Relaxed structures: Al0.6875Ga0.3125N/AlN on AlN(0001)

Each layer is strained to the substrate's lattice, and an alloy is one quasirandom cell.

A superlattice of the two layers (Al42Ga6N48), relaxed in r2SCAN:
96
Lattice="6.204 0 0 -3.102 5.3728 0 0 0 30.1043" pbc="T T T"
N 0.034 1.81 0.645
N 3.067 1.81 0.64
N 1.55 4.437 0.642
N -1.551 4.477 0.662
Al 1.552 0.894 1.26
Ga 4.651 0.893 1.27
Al -0.001 3.583 1.261
Al 3.102 3.582 1.258
N 1.553 0.895 3.16
N 4.651 0.894 3.227
N 0.001 3.584 3.165
N 3.1 3.582 3.157
Al 0.007 1.794 3.762
Al 3.094 1.797 3.772
Al -1.554 4.477 3.757
Al 1.553 4.469 3.778
N 0.006 1.791 5.648
N 3.096 1.83 5.669
N -1.586 4.46 5.657
N 1.585 4.454 5.68
Ga 1.552 0.892 6.331
Ga 4.652 0.899 6.317
Ga -0.006 3.583 6.32
Al 3.107 3.581 6.313
N 3.141 3.563 8.219
N 1.551 0.893 8.302
N 4.654 0.935 8.284
N -0.037 3.563 8.28
Al 0.004 1.792 8.882
Al 3.099 1.799 8.871
Al -1.557 4.475 8.881
Ga 1.558 4.471 8.875
N 0.034 1.812 10.778
N 3.068 1.816 10.771
N 1.553 4.438 10.831
N -1.554 4.476 10.792
Al 1.552 0.896 11.393
Ga 4.652 0.904 11.414
Al -0.007 3.58 11.404
Al 3.109 3.58 11.411
N 1.552 0.896 13.299
N -0.003 3.581 13.307
N 3.105 3.58 13.309
N 4.653 0.899 13.369
Al 0.008 1.795 13.916
Al 3.095 1.794 13.919
Al -1.55 4.479 13.907
Al 1.551 4.47 13.913
N 0.004 1.793 15.811
N 3.098 1.792 15.812
N -1.55 4.479 15.805
N 1.551 4.474 15.808
Al 1.551 0.895 16.408
Al 4.654 0.896 16.4
Al 0 3.582 16.406
Al 3.103 3.583 16.405
N 1.551 0.895 18.303
N 4.653 0.895 18.299
N -0.001 3.583 18.303
N 3.103 3.583 18.302
Al 0 1.791 18.896
Al 3.103 1.791 18.895
Al -1.551 4.477 18.899
Al 1.551 4.478 18.895
N 0 1.791 20.792
N 3.102 1.791 20.791
N -1.551 4.477 20.794
N 1.551 4.478 20.792
Al 1.551 0.896 21.386
Al 4.653 0.895 21.387
Al 0 3.582 21.387
Al 3.102 3.582 21.387
N 1.551 0.896 23.282
N 4.653 0.895 23.283
N 0 3.582 23.283
N 3.101 3.582 23.283
Al 0 1.791 23.877
Al 3.102 1.791 23.877
Al -1.551 4.478 23.875
Al 1.551 4.478 23.879
N 0 1.791 25.773
N 3.102 1.791 25.774
N -1.551 4.477 25.77
N 1.551 4.477 25.776
Al 1.551 0.894 26.367
Al 4.653 0.896 26.37
Al -0.003 3.582 26.367
Al 3.104 3.582 26.367
N 1.55 0.893 28.261
N 4.653 0.894 28.268
N -0.002 3.583 28.262
N 3.103 3.583 28.262
Al 0.002 1.792 28.857
Al 3.099 1.792 28.855
Al -1.551 4.477 28.864
Al 1.55 4.474 28.852
